Relaxed point defects in Pm2SeO6 (P21/c)

Each is one defect in a periodic cell, named by the atoms that it adds and removes. Nearby atoms may have rearranged, and its site needn't be the most stable one. Unless it was free, the lattice is the bulk crystal's, which may come from another functional.

O in place of one Se atom (O49Pm16Se7, charge +1, atomic moments summing to 0.9 μB), loosely relaxed in r2SCAN:
72
Lattice="-10.5729 0 0.0159 -4.8123 5.9422 7.4611 4.8123 5.9422 -7.4611" pbc="T T T"
Se -0.531 5.925 -7.422
Pm 2.263 5.336 -5.779
O -0.944 6.169 -5.717
Pm -3.137 5.458 -5.479
O -5.784 5.687 -5.527
O 1.589 7.326 -4.178
O 0.918 3.901 -4.1
O -3.731 7.337 -4.149
O -4.394 3.831 -3.953
Se 2.375 8.893 -3.724
O -7.301 4.534 -3.353
O -6.652 7.967 -3.429
O -1.369 8.009 -3.4
O -2.055 4.559 -3.327
O -3.251 2.731 -1.958
O -8.573 2.77 -2.036
O -8.649 8.695 -1.986
O -3.34 8.701 -2.028
Pm -0.235 3.553 -1.939
Pm -7.894 6.427 -1.911
Pm -2.606 6.449 -1.865
Pm -5.537 3.476 -1.808
Pm -5.596 9.381 -1.816
Pm -0.429 9.49 -1.779
O -4.862 5.739 -1.723
O 0.443 5.755 -1.72
O 0.242 0.554 -0.418
O -6.141 1.581 -0.382
O -0.742 1.654 -0.394
O -6.135 7.51 -0.395
O -0.809 7.531 -0.383
O -1.703 10.798 -0.424
O -6.813 5.022 -0.306
O -1.516 5.026 -0.325
O -6.904 10.982 -0.252
Se -10.572 5.935 0.02
Se -5.292 5.94 -0.005
O -9.065 1.112 0.108
O -3.796 0.878 0.31
O -9.051 6.837 0.345
O -3.77 6.858 0.294
O -9.75 4.343 0.414
O -4.461 4.355 0.398
O -4.552 10.286 0.428
O -10.138 10.596 1.147
O -11.026 6.094 1.743
O -5.7 6.136 1.722
Pm -5.027 8.396 1.845
Pm -10.285 2.51 1.877
Pm -4.988 2.456 1.863
Pm -7.935 5.427 1.886
Pm -2.718 5.426 1.872
O -7.275 3.151 2.005
O -1.958 3.172 2.005
Pm -10.276 8.275 1.972
O -7.31 9.115 2.035
O -1.936 9.058 1.993
O -3.202 7.324 3.312
O -9.228 3.887 3.419
O -3.937 3.909 3.435
O -8.498 7.283 3.375
Se -7.703 2.966 3.725
Se -2.391 8.92 3.702
Se -7.681 8.879 3.775
O -6.14 8.001 4.03
O -6.873 4.549 4.106
O -11.412 7.985 4.053
O -12.146 4.513 4.16
Pm -12.528 6.459 5.482
Pm -7.455 6.353 5.612
O -4.366 6.042 5.701
O -9.769 5.714 5.76

O in place of one Se atom (O49Pm16Se7, charge -1, atomic moments summing to 0.8 μB), loosely relaxed in r2SCAN:
72
Lattice="-10.5729 0 0.0159 -4.8123 5.9422 7.4611 4.8123 5.9422 -7.4611" pbc="T T T"
Se -0.589 5.913 -7.377
Pm 2.569 5.463 -5.766
O -1.127 6.178 -5.73
Pm -3.459 5.404 -5.624
O -5.801 6.045 -5.468
O 0.917 3.905 -4.07
O 1.572 7.339 -4.109
O -3.686 7.353 -4.133
O -4.407 3.842 -3.962
Se 2.43 3.011 -3.769
Se -2.87 2.955 -3.679
Se -2.88 8.925 -3.695
Se 2.367 8.909 -3.704
O -6.663 7.988 -3.397
O -7.3 4.56 -3.331
O -1.348 8.06 -3.331
O -2.057 4.522 -3.241
O -3.319 2.707 -1.961
O -8.558 2.784 -2.041
O -8.59 8.737 -1.957
O -3.374 8.698 -1.996
Pm -0.226 3.537 -1.924
Pm -7.916 6.444 -1.901
Pm -2.577 6.456 -1.9
Pm -5.561 3.473 -1.808
Pm -5.617 9.412 -1.809
O -4.827 5.713 -1.69
O 0.403 5.762 -1.734
Pm -0.361 9.568 -1.613
O 0.222 0.551 -0.44
O -6.152 1.605 -0.398
O -0.785 1.666 -0.39
O -6.13 7.506 -0.415
O -0.844 7.493 -0.357
O -1.75 10.869 -0.424
O -6.816 5.028 -0.304
O -1.533 5.001 -0.309
O -6.957 10.999 -0.308
O -9.069 1.149 0.032
Se -5.293 5.943 0.015
Se -0.008 5.911 0.005
O -9.05 6.819 0.316
O -3.772 6.857 0.319
O -3.842 0.834 0.405
O -9.747 4.329 0.378
O -4.66 10.257 0.416
O -4.484 4.353 0.458
O -9.729 10.073 0.481
O -10.99 6.073 1.75
O -5.742 6.174 1.725
Pm -10.306 2.407 1.921
Pm -5.014 2.408 1.921
Pm -7.971 5.414 1.909
Pm -2.697 5.416 1.877
Pm -10.252 8.32 1.913
Pm -5.02 8.441 1.859
O -1.994 3.142 2.012
O -7.236 3.19 2.044
O -1.921 9.12 1.987
O -7.272 9.149 2.067
O -8.496 7.298 3.34
O -3.185 7.344 3.283
O -9.232 3.882 3.431
O -3.937 3.924 3.457
O -11.414 8.014 4.039
O -12.143 4.544 4.122
O -6.906 4.583 4.145
O -6.153 7.992 4.06
Pm -12.542 6.48 5.46
O -4.408 6.091 5.642
Pm -7.504 6.349 5.619
O -9.785 5.735 5.785

O in place of one Se atom (O49Pm16Se7, charge -3, atomic moments summing to 0.9 μB), loosely relaxed in r2SCAN:
72
Lattice="-10.5729 0 0.0159 -4.8123 5.9422 7.4611 4.8123 5.9422 -7.4611" pbc="T T T"
Se -0.582 5.903 -7.388
Pm -3.606 5.351 -5.785
Pm 2.687 5.548 -5.77
O -1.177 6.171 -5.766
O -5.814 6.154 -5.439
O -3.635 7.354 -4.156
O 1.561 7.337 -4.088
O -4.4 3.867 -3.994
O 0.887 3.899 -4.035
Se 2.409 3.05 -3.766
Se -2.874 2.967 -3.679
Se -2.874 8.924 -3.701
Se 2.362 8.919 -3.701
O -6.675 8.011 -3.401
O -7.32 4.598 -3.32
O -1.324 8.078 -3.313
O -2.044 4.477 -3.14
O -3.414 2.69 -1.996
O -8.55 2.8 -2.035
O -8.566 8.74 -1.964
O -3.388 8.676 -2.004
Pm -7.948 6.454 -1.896
Pm -2.551 6.451 -1.93
Pm -0.267 3.437 -1.816
Pm -5.581 3.496 -1.817
Pm -5.6 9.423 -1.839
O -4.805 5.715 -1.683
O 0.365 5.727 -1.728
Pm -0.277 9.583 -1.527
O -10.189 0.41 -0.453
O -6.113 1.619 -0.427
O -6.13 7.511 -0.439
O -1.745 10.85 -0.403
O -6.934 10.99 -0.375
O -1.147 1.908 -0.272
O -6.819 5.044 -0.309
O -1.554 4.993 -0.277
O -0.869 7.461 -0.346
O -8.987 1.131 -0.014
Se -0.02 5.89 0.01
Se -5.297 5.959 0.014
O -9.059 6.788 0.303
O -3.776 6.869 0.327
O -3.846 0.814 0.434
O -9.741 4.325 0.375
O -9.65 9.825 0.435
O -4.681 10.235 0.403
O -4.496 4.368 0.478
O -5.762 6.205 1.719
Pm -10.357 2.362 1.846
O -10.989 6.048 1.76
Pm -5.01 2.386 1.926
Pm -7.99 5.409 1.936
Pm -2.712 5.417 1.886
Pm -10.262 8.324 1.874
Pm -5.002 8.466 1.876
O -2.041 3.148 2.023
O -7.185 3.22 2.046
O -1.942 9.172 1.997
O -7.196 9.201 2.108
O -8.488 7.324 3.285
O -3.171 7.357 3.273
O -9.237 3.86 3.399
O -3.948 3.924 3.464
O -11.419 8.061 4.034
O -12.148 4.567 4.106
O -6.173 7.962 4.098
O -6.943 4.598 4.157
Pm -12.514 6.5 5.441
O -4.264 5.959 5.622
Pm -7.416 6.399 5.693
O -9.727 5.735 5.784

Pm in place of one O atom (O47Pm17Se8, charge +1), loosely relaxed in r2SCAN:
72
Lattice="-10.5729 0 0.0159 -4.8123 5.9422 7.4611 4.8123 5.9422 -7.4611" pbc="T T T"
Se 4.664 6.017 -7.234
O -1.021 6.294 -5.796
Pm -3.184 5.264 -5.732
O -6.421 6.262 -5.501
Pm 2.025 5.413 -5.406
O -4.308 3.876 -4.072
O 0.886 3.744 -3.978
O 1.49 7.326 -3.835
Se -2.896 8.874 -3.612
Se 2.321 8.911 -3.611
O -1.944 4.558 -3.519
O -6.707 8.002 -3.329
O -1.243 7.93 -3.232
O -7.427 4.409 -3.094
O -8.782 2.401 -2.004
O -3.016 2.888 -2.001
Pm -5.282 3.48 -1.98
Pm -0.376 3.43 -1.885
O -3.439 8.531 -1.898
O -4.709 5.721 -1.764
Pm -2.427 6.406 -1.824
Pm -7.848 6.478 -1.804
O -8.514 8.921 -1.846
Pm -5.535 9.515 -1.831
O 0.472 5.666 -1.663
Pm -0.355 9.409 -1.644
O -6.057 7.466 -0.473
O -6.942 11.354 -0.46
O -5.813 1.846 -0.371
O -6.708 4.934 -0.432
O -0.866 1.761 -0.268
O -0.802 7.4 -0.264
O -1.418 4.905 -0.237
O -1.606 10.983 -0.06
Se -5.279 0.121 -0.007
Se -5.215 5.912 -0.045
Pm -7.818 2.79 0.093
Se -10.471 5.866 0.066
O -3.702 6.84 0.293
O -3.707 0.868 0.427
O -9.583 4.266 0.422
O -4.362 4.368 0.375
O -8.969 6.78 0.365
O -4.696 10.328 0.447
O -9.715 10.037 0.5
O -8.809 1.419 1.431
O -5.701 6.14 1.65
Pm -2.644 5.392 1.781
O -10.866 5.964 1.786
Pm -4.944 8.353 1.783
Pm -10.287 8.344 1.894
O -7.241 8.93 1.94
Pm -4.866 2.509 1.992
Pm -10.649 2.658 1.999
O -2.37 3.036 2.043
O -6.888 3.529 1.98
O -1.949 9.132 2.08
Pm -7.954 5.538 2.169
O -3.174 7.215 3.211
O -9.315 3.97 3.462
O -8.541 7.37 3.517
O -3.94 4.028 3.668
Se -7.577 8.888 3.673
Se -12.953 8.8 3.786
O -12.058 4.487 3.928
O -6.095 7.921 3.947
O -11.459 7.942 4.115
O -6.978 4.473 4.361
Pm -13.296 5.948 5.224
O -4.867 5.739 5.577
Pm -7.272 6.477 5.696
O -9.56 5.808 5.806

Pm in place of one O atom (O47Pm17Se8, charge +3), loosely relaxed in r2SCAN:
72
Lattice="-10.5729 0 0.0159 -4.8123 5.9422 7.4611 4.8123 5.9422 -7.4611" pbc="T T T"
O -1.076 6.141 -5.75
O -6.026 6.329 -5.594
Pm -3.309 5.302 -5.526
Pm 2.42 5.575 -5.527
O -3.673 7.667 -4.914
O -4.371 3.826 -3.994
O 0.903 3.856 -4.002
O 1.4 7.214 -3.913
Se 2.244 8.781 -3.65
O -2.034 4.519 -3.389
O -6.787 7.838 -3.394
O -1.481 7.953 -3.434
O -7.325 4.539 -3.295
O -3.668 8.346 -2.327
O -8.547 2.67 -2.009
O -3.157 2.764 -1.945
Pm -0.313 3.441 -1.917
Pm -5.415 3.463 -1.912
Pm -2.503 6.379 -1.857
O -8.535 8.743 -1.896
Pm -7.951 6.357 -1.813
Pm -5.694 9.264 -1.774
O -4.841 5.688 -1.731
O 0.376 5.683 -1.667
Pm -0.237 9.539 -1.687
O -6.188 1.642 -0.408
O -6.191 7.38 -0.374
O -0.891 7.459 -0.373
O -6.824 4.864 -0.304
O -7.04 11.038 -0.276
O -1.305 11.479 -0.306
O 0.04 1.979 -0.171
O -1.473 4.889 -0.218
Se -5.258 5.87 -0.016
Se -10.192 0.133 0.082
Se -10.591 5.93 0.063
Se -5.439 11.781 0.055
O -3.754 6.827 0.248
O -3.872 0.752 0.32
Pm -8.087 2.73 0.259
O -9.093 6.886 0.339
O -4.674 10.195 0.326
O -4.431 4.298 0.374
O -9.575 4.428 0.5
O -9.84 10.119 0.501
O -5.605 6.098 1.72
Pm -2.792 5.358 1.827
O -11.041 6.067 1.771
Pm -4.953 8.387 1.847
Pm -4.902 2.373 1.919
Pm -10.321 8.376 1.865
O -2.409 2.913 1.982
Pm -7.889 5.715 1.98
O -7.285 8.971 2.021
O -1.971 9.217 1.973
Pm -10.693 2.764 2.068
O -6.927 3.575 2.105
O -3.143 7.325 3.243
O -9.139 4.048 3.352
O -8.586 7.313 3.495
O -4.008 3.859 3.585
Se -7.711 3.021 3.67
Se -2.375 8.937 3.684
Se -7.64 8.855 3.752
O -12.065 4.34 3.887
O -6.148 7.898 4.016
O -11.413 8.04 3.993
O -6.954 4.442 4.49
Pm -12.471 6.252 5.173
Pm -7.648 6.359 5.615
O -9.926 5.688 5.742
O -4.074 5.758 5.755

Pm in place of one O atom (O47Pm17Se8, charge +5), loosely relaxed in r2SCAN:
72
Lattice="-10.5729 0 0.0159 -4.8123 5.9422 7.4611 4.8123 5.9422 -7.4611" pbc="T T T"
O -0.998 6.261 -5.767
O -6.22 6.118 -5.671
Pm -3.206 5.425 -5.619
Pm 2.073 5.489 -5.521
O -3.661 7.461 -4.328
O -4.361 3.96 -4.068
O 0.862 3.882 -4.013
O 1.438 7.296 -3.899
O -1.935 4.507 -3.583
Se 2.282 8.891 -3.615
O -1.408 8.13 -3.435
O -6.726 7.933 -3.334
O -7.396 4.477 -3.137
Pm -2.666 6.463 -2.085
O -3.443 8.72 -2.109
O -8.753 2.566 -2.048
O -3.044 2.901 -2.04
Pm -0.496 3.323 -2.004
Pm -5.319 3.44 -1.977
O -8.585 8.779 -1.873
O -4.948 5.752 -1.819
Pm -7.826 6.454 -1.781
Pm -5.617 9.43 -1.814
Pm -0.337 9.539 -1.84
O -0.653 7.361 -0.792
O -9.575 4.798 -0.74
O -1.411 5.008 -0.474
O -6.279 1.752 -0.435
O -0.875 1.653 -0.307
O -6.098 7.47 -0.328
O -6.89 11.02 -0.289
O -1.571 11.04 -0.269
O -6.765 5.008 -0.211
Se -5.164 5.924 -0.072
Se -5.372 0.026 0.024
Se -0.051 0.054 0.024
Se -0.031 5.998 0.027
Pm -8.029 3.055 0.084
O -3.642 6.847 0.108
O -3.87 0.982 0.297
O -4.37 4.329 0.25
O -9.099 1.041 0.389
O -9.092 6.849 0.444
O -9.778 10.373 0.412
O -4.513 10.379 0.39
O -11.073 6.036 1.67
O -5.347 6.107 1.707
Pm -2.806 5.398 1.847
Pm -4.919 8.445 1.765
Pm -4.897 2.5 1.908
Pm -10.301 8.489 1.884
O -7.381 8.929 1.882
O -1.965 9.22 2.015
Pm -10.619 2.382 2.092
O -2.277 3.028 2.052
O -7.037 3.508 2.054
Pm -7.556 5.909 2.208
O -9.209 3.96 3.196
O -3.21 7.34 3.198
O -8.735 7.436 3.516
O -3.989 3.96 3.562
Se -7.672 8.903 3.622
Se -7.729 3.089 3.684
Se -2.42 8.903 3.711
O -6.248 7.79 3.81
O -12.105 4.457 4.034
O -11.481 8.002 4.035
O -6.982 4.684 4.236
Pm -12.692 6.284 5.378
Pm -7.535 6.477 5.691
O -9.835 5.84 5.75
O -4.412 5.843 5.783

Pm in place of one O atom (O47Pm17Se8, charge -1), loosely relaxed in r2SCAN:
72
Lattice="-10.5729 0 0.0159 -4.8123 5.9422 7.4611 4.8123 5.9422 -7.4611" pbc="T T T"
Se -5.676 5.99 -7.364
Pm -3.16 5.257 -5.743
O -1.011 6.189 -5.565
Pm 2.126 5.466 -5.511
O -6.372 6.231 -5.544
O -4.325 3.886 -4.073
O 0.854 3.828 -4.004
O 1.504 7.251 -3.917
Se -2.843 8.903 -3.602
Se 2.276 8.866 -3.633
O -1.979 4.537 -3.449
O -6.734 7.973 -3.344
O -7.415 4.493 -3.2
O -1.215 7.952 -3.171
O -8.738 2.598 -2.018
O -3.105 2.882 -1.971
Pm -5.366 3.524 -1.97
Pm -0.39 3.438 -1.879
O -3.439 8.526 -1.918
O -8.578 8.75 -1.89
Pm -2.424 6.426 -1.814
Pm -7.917 6.456 -1.818
Pm -5.55 9.437 -1.841
O -4.734 5.76 -1.746
Pm -0.251 9.489 -1.681
O 0.419 5.676 -1.626
O -6.247 1.893 -0.687
O -6.758 4.97 -0.426
O -6.102 7.462 -0.439
O -7.065 10.85 -0.396
O -0.639 1.763 -0.344
O -0.83 7.441 -0.281
O -1.451 11.095 -0.267
O -1.496 4.933 -0.211
Se -5.245 5.926 -0.03
Se -10.559 5.895 0.109
Se -5.284 11.818 0.064
Pm -7.924 2.903 0.188
O -3.729 6.845 0.318
O -3.622 0.969 0.398
O -4.416 4.364 0.369
O -9.032 6.785 0.416
O -9.693 4.335 0.496
O -9.818 9.997 0.507
O -4.485 10.216 0.46
O -8.693 1.445 1.608
O -5.711 6.145 1.676
O -11.006 6.037 1.817
Pm -4.954 8.362 1.822
Pm -2.764 5.373 1.87
Pm -10.324 8.365 1.891
Pm -4.897 2.382 1.962
Pm -10.661 2.536 1.999
O -2.358 3.035 2.03
O -6.812 3.598 1.983
O -7.24 8.922 1.989
O -1.995 9.153 2.024
Pm -7.983 5.557 2.213
O -3.188 7.286 3.249
O -9.305 3.913 3.383
O -8.587 7.381 3.523
O -4.014 3.888 3.588
Se -7.617 8.894 3.711
Se -2.429 8.89 3.725
O -12.14 4.462 3.98
O -6.143 7.907 4.006
O -11.468 8.027 4.032
O -6.962 4.531 4.384
Pm -12.558 6.273 5.34
O -9.583 5.629 5.571
O -4.223 5.725 5.715
Pm -7.499 6.485 5.731

Pm in place of one O atom (O47Pm17Se8, charge -3), loosely relaxed in r2SCAN:
72
Lattice="-10.5729 0 0.0159 -4.8123 5.9422 7.4611 4.8123 5.9422 -7.4611" pbc="T T T"
Pm -3.199 5.233 -5.899
O -1.042 6.225 -5.627
Pm 2.108 5.511 -5.511
O -6.369 6.238 -5.546
O -4.252 3.885 -4.136
O 0.825 4.005 -4.03
O 1.476 7.241 -3.903
Se -8.115 3.106 -3.711
Se -2.853 8.891 -3.566
Se 2.251 8.861 -3.638
O -1.966 4.585 -3.402
O -6.746 7.972 -3.346
O -7.3 4.65 -3.221
O -1.24 7.914 -3.138
O -3.097 2.868 -2.009
Pm -5.33 3.528 -2.005
O -3.485 8.5 -1.915
O -8.593 8.745 -1.89
Pm -0.305 3.414 -1.845
O -4.749 5.779 -1.767
Pm -2.441 6.388 -1.819
Pm -7.903 6.479 -1.811
Pm -5.615 9.489 -1.848
O 0.458 5.673 -1.604
Pm -0.266 9.45 -1.636
O -9.006 2.287 -1.524
O -6.121 1.99 -0.599
O -7.146 10.921 -0.556
O -6.101 7.49 -0.476
O -6.779 4.985 -0.426
O -0.875 1.703 -0.311
O -0.844 7.404 -0.261
O -1.467 4.904 -0.23
O -1.502 11.049 -0.203
Se -10.574 0.105 0.037
Se -5.266 5.948 -0.047
Se -5.25 11.84 0.012
Se -10.546 5.871 0.122
Pm -7.862 2.886 0.249
O -4.438 4.382 0.347
O -3.734 6.831 0.285
O -3.655 0.95 0.365
O -9.025 6.782 0.431
O -4.516 10.246 0.449
O -9.675 4.323 0.519
O -9.802 9.955 0.485
O -5.765 6.185 1.634
O -8.695 1.444 1.683
Pm -2.777 5.333 1.846
O -10.993 6.006 1.822
Pm -4.914 2.374 1.944
Pm -10.306 8.332 1.928
Pm -4.815 8.337 1.885
Pm -10.654 2.521 2.013
O -2.379 2.976 2.028
O -7.083 9.013 1.992
O -1.972 9.192 2.026
O -6.757 3.626 2.076
Pm -7.999 5.526 2.207
O -3.287 7.018 3.155
O -9.336 3.915 3.388
O -8.432 7.391 3.432
O -4.043 3.856 3.594
Se -7.532 8.944 3.689
O -12.18 4.436 3.964
O -11.205 7.974 4.042
O -6.064 7.955 4.022
O -6.969 4.491 4.438
Pm -12.686 6.42 5.194
O -9.47 5.613 5.578
O -4.47 5.721 5.679
Pm -7.411 6.487 5.687

Pm in place of one O atom (O47Pm17Se8, charge +2, atomic moments summing to 0.8 μB), loosely relaxed in r2SCAN:
72
Lattice="-10.5729 0 0.0159 -4.8123 5.9422 7.4611 4.8123 5.9422 -7.4611" pbc="T T T"
Se -5.859 5.987 -7.227
O -0.997 6.274 -5.788
Pm -3.175 5.258 -5.723
O -6.391 6.242 -5.501
Pm 2.055 5.409 -5.407
O -4.322 3.865 -4.072
O 0.89 3.748 -3.962
O 1.457 7.35 -3.813
Se 2.332 8.912 -3.617
O -1.957 4.553 -3.539
O -1.345 7.947 -3.322
O -6.709 7.981 -3.35
O -7.419 4.398 -3.08
O -8.774 2.396 -1.981
O -3.027 2.899 -1.998
Pm -5.298 3.457 -1.974
O -3.509 8.476 -2.044
Pm -0.375 3.43 -1.886
Pm -2.474 6.375 -1.853
O -4.77 5.705 -1.76
Pm -7.846 6.456 -1.812
O -8.46 8.943 -1.845
Pm -5.584 9.496 -1.809
O 0.453 5.679 -1.686
Pm -0.296 9.398 -1.635
O -6.944 11.35 -0.452
O -6.744 4.928 -0.351
O -6.082 7.455 -0.448
O -5.83 1.845 -0.341
O -0.824 1.762 -0.262
O -1.433 4.907 -0.252
O -0.84 7.404 -0.302
O -1.576 10.98 -0.059
Se -5.277 0.106 -0.004
Se -10.494 5.878 0.041
Se -5.222 5.906 -0.038
Pm -7.848 2.783 0.124
O -8.997 6.815 0.329
O -3.71 6.841 0.263
O -3.702 0.859 0.425
O -9.586 4.285 0.407
O -4.371 4.362 0.373
O -4.694 10.309 0.432
O -9.733 10.035 0.481
O -8.735 1.458 1.587
O -5.662 6.132 1.673
Pm -2.648 5.398 1.77
O -10.876 5.983 1.764
Pm -4.941 8.363 1.798
Pm -10.316 8.347 1.9
O -7.259 8.896 1.939
Pm -4.832 2.496 1.962
Pm -10.665 2.629 1.977
O -2.384 3.027 2.036
O -6.918 3.545 2.092
Pm -7.915 5.656 2.086
O -1.958 9.128 2.089
O -3.187 7.218 3.216
O -9.224 3.954 3.413
O -8.559 7.359 3.53
O -3.924 4.035 3.676
Se -7.591 8.879 3.676
Se -7.66 3.071 3.818
Se -12.96 8.796 3.798
O -12.014 4.472 3.898
O -6.106 7.915 3.954
O -11.472 7.923 4.12
O -6.935 4.518 4.427
Pm -13.247 5.954 5.203
O -4.813 5.726 5.628
Pm -7.266 6.498 5.729
O -9.567 5.8 5.806

Pm in place of one O atom (O47Pm17Se8, charge +4, atomic moments summing to 0.8 μB), loosely relaxed in r2SCAN:
72
Lattice="-10.5729 0 0.0159 -4.8123 5.9422 7.4611 4.8123 5.9422 -7.4611" pbc="T T T"
Se -5.527 5.997 -7.366
O -1.05 6.165 -5.721
O -6.016 6.293 -5.62
Pm -3.264 5.326 -5.464
Pm 2.326 5.554 -5.499
O -3.671 7.683 -4.936
O -4.365 3.826 -3.998
O 0.903 3.86 -4.006
O 1.397 7.225 -3.91
Se 2.264 8.782 -3.657
O -2.028 4.511 -3.388
O -6.774 7.824 -3.411
O -1.477 7.947 -3.438
O -7.327 4.54 -3.303
O -3.669 8.346 -2.344
O -8.544 2.667 -2.014
O -3.154 2.748 -1.95
Pm -0.306 3.426 -1.915
Pm -5.404 3.478 -1.92
Pm -2.505 6.375 -1.85
O -8.515 8.745 -1.899
Pm -7.945 6.353 -1.816
Pm -5.691 9.245 -1.762
O -4.849 5.706 -1.74
O 0.379 5.675 -1.675
Pm -0.245 9.465 -1.733
O -6.162 1.666 -0.398
O -6.198 7.378 -0.357
O -0.881 7.469 -0.386
O -6.818 4.864 -0.304
O -1.394 11.439 -0.309
O -1.466 4.886 -0.221
O -7.099 11.121 -0.223
O -10.436 1.912 -0.122
Se -5.248 5.875 -0.02
Se -10.585 5.928 0.054
Se -5.465 11.805 0.07
Pm -8.049 2.764 0.25
O -3.749 6.837 0.239
O -3.881 0.747 0.306
O -9.092 6.89 0.33
O -4.72 10.208 0.333
O -4.416 4.306 0.353
O -9.578 4.422 0.489
O -9.845 10.189 0.505
O -5.581 6.088 1.72
Pm -2.787 5.364 1.82
O -11.038 6.074 1.761
Pm -4.956 8.38 1.848
Pm -4.885 2.401 1.906
Pm -10.325 8.373 1.872
O -2.395 2.913 1.978
Pm -7.865 5.733 1.96
O -7.29 8.97 2.019
O -1.974 9.215 1.97
Pm -10.671 2.796 2.078
O -6.911 3.587 2.111
O -3.141 7.322 3.252
O -9.116 4.073 3.353
O -8.599 7.31 3.484
O -3.989 3.872 3.591
Se -7.699 3.03 3.665
Se -12.945 8.933 3.702
Se -7.637 8.844 3.75
O -12.04 4.332 3.883
O -6.148 7.887 4.009
O -11.406 8.039 3.989
O -6.926 4.429 4.498
Pm -12.452 6.249 5.163
Pm -7.732 6.329 5.578
O -9.99 5.679 5.747
O -4.066 5.758 5.844

Pm in place of one O atom (O47Pm17Se8, charge -2, atomic moments summing to 0.9 μB), loosely relaxed in r2SCAN:
72
Lattice="-10.5729 0 0.0159 -4.8123 5.9422 7.4611 4.8123 5.9422 -7.4611" pbc="T T T"
Pm -3.266 5.237 -5.849
O -1.059 6.222 -5.732
O -6.352 6.255 -5.554
Pm 2.114 5.521 -5.518
O -4.273 3.868 -4.116
O 0.821 4.025 -4.053
O 1.472 7.243 -3.88
Se -8.121 3.124 -3.719
Se -2.863 8.902 -3.56
Se 2.263 8.858 -3.632
O -1.98 4.601 -3.433
O -6.738 7.962 -3.348
O -7.292 4.641 -3.225
O -1.247 7.915 -3.163
O -3.071 2.878 -2.003
Pm -5.317 3.489 -1.994
Pm -0.301 3.426 -1.859
O -3.478 8.5 -1.901
O -8.556 8.771 -1.875
O -4.737 5.741 -1.765
Pm -2.438 6.386 -1.814
Pm -7.894 6.474 -1.81
Pm -5.605 9.457 -1.841
O 0.47 5.67 -1.606
Pm -0.26 9.442 -1.633
O -9.002 2.291 -1.531
O -6.057 1.885 -0.536
O -6.091 7.47 -0.493
O -7.034 11.025 -0.512
O -6.768 4.955 -0.438
O -0.896 1.706 -0.315
O -0.836 7.4 -0.26
O -1.446 4.895 -0.233
O -1.502 11.047 -0.187
Se -5.26 5.925 -0.052
Se -10.586 0.124 0.046
Se -5.289 11.859 -0.013
Se -10.529 5.869 0.119
Pm -7.841 2.865 0.231
O -3.732 6.811 0.278
O -3.712 0.927 0.351
O -4.44 4.355 0.362
O -9.016 6.787 0.426
O -4.557 10.258 0.415
O -9.643 4.317 0.525
O -9.762 9.96 0.482
O -5.77 6.181 1.62
O -8.699 1.471 1.685
Pm -2.759 5.319 1.824
O -10.975 5.995 1.82
Pm -10.319 8.326 1.933
Pm -4.821 8.336 1.867
Pm -4.911 2.399 1.964
Pm -10.651 2.563 2.021
O -2.387 2.955 2.028
O -7.107 9.009 1.984
O -1.971 9.2 2.017
O -6.778 3.62 2.08
Pm -7.991 5.536 2.194
O -3.299 7.003 3.133
O -9.344 3.953 3.447
O -8.438 7.38 3.461
O -4.027 3.865 3.609
Se -7.533 8.941 3.685
O -12.155 4.425 3.949
O -6.059 7.961 4.01
O -11.233 7.967 4.063
O -6.979 4.498 4.452
Pm -12.773 6.403 5.133
O -9.555 5.692 5.671
O -4.51 5.729 5.673
Pm -7.374 6.496 5.686

Pm in place of one Se atom (O48Pm17Se7, charge -3), loosely relaxed in r2SCAN:
72
Lattice="-10.5729 0 0.0159 -4.8123 5.9422 7.4611 4.8123 5.9422 -7.4611" pbc="T T T"
Pm -5.765 5.937 -7.435
O -0.921 6.161 -5.738
Pm -3.166 5.438 -5.591
Pm 2.161 5.447 -5.567
O -6.374 6.284 -5.323
O 0.895 3.899 -4.063
O -3.682 7.331 -4.094
O 1.58 7.326 -4.125
O -4.402 3.882 -4.024
Se -8.166 2.972 -3.713
Se -2.88 2.972 -3.723
O -1.345 8.005 -3.416
O -2.072 4.56 -3.276
O -6.646 8.047 -3.332
O -7.354 4.526 -3.231
O -8.652 2.737 -2.018
O -3.378 2.751 -2.035
O -8.626 8.703 -2.008
O -3.335 8.689 -2.013
Pm -7.895 6.458 -1.896
Pm -2.579 6.458 -1.884
Pm -0.296 9.464 -1.857
Pm -5.582 3.463 -1.838
Pm -0.318 3.482 -1.822
Pm -5.565 9.443 -1.821
O -4.831 5.72 -1.701
O 0.417 5.763 -1.727
O -1.054 1.921 -0.488
O -1.859 10.755 -0.452
O -6.011 1.619 -0.41
O -6.106 7.517 -0.419
O -0.841 7.505 -0.388
O -6.808 5.032 -0.301
O -1.538 5.045 -0.287
O -6.811 11 -0.324
Se -5.284 0.003 0.007
Se -5.286 5.944 0.008
Se 0 5.944 0
O -3.757 0.89 0.338
O -9.035 6.841 0.303
O -3.763 6.856 0.317
O -9.732 4.382 0.405
O -4.465 4.371 0.435
O -4.559 10.269 0.427
O -8.716 1.123 0.463
O -9.513 9.962 0.507
O -10.989 6.123 1.744
O -5.74 6.167 1.717
Pm -5.006 2.447 1.837
Pm -10.256 8.402 1.841
Pm -10.281 2.423 1.87
Pm -7.993 5.429 1.9
Pm -2.677 5.433 1.914
Pm -4.989 8.423 1.853
O -7.24 3.197 2.026
O -1.949 3.187 2.027
O -1.922 9.153 2.037
O -7.191 9.137 2.052
O -8.499 7.328 3.291
O -3.22 7.363 3.25
O -3.928 3.845 3.351
O -9.229 3.881 3.429
Se -7.693 2.971 3.737
Se -2.407 2.974 3.733
O -6.169 8.005 4.04
O -12.157 4.564 4.145
O -6.892 4.554 4.105
O -11.468 7.988 4.082
O -4.215 5.608 5.348
Pm -12.748 6.443 5.591
Pm -7.396 6.449 5.607
O -9.644 5.727 5.754
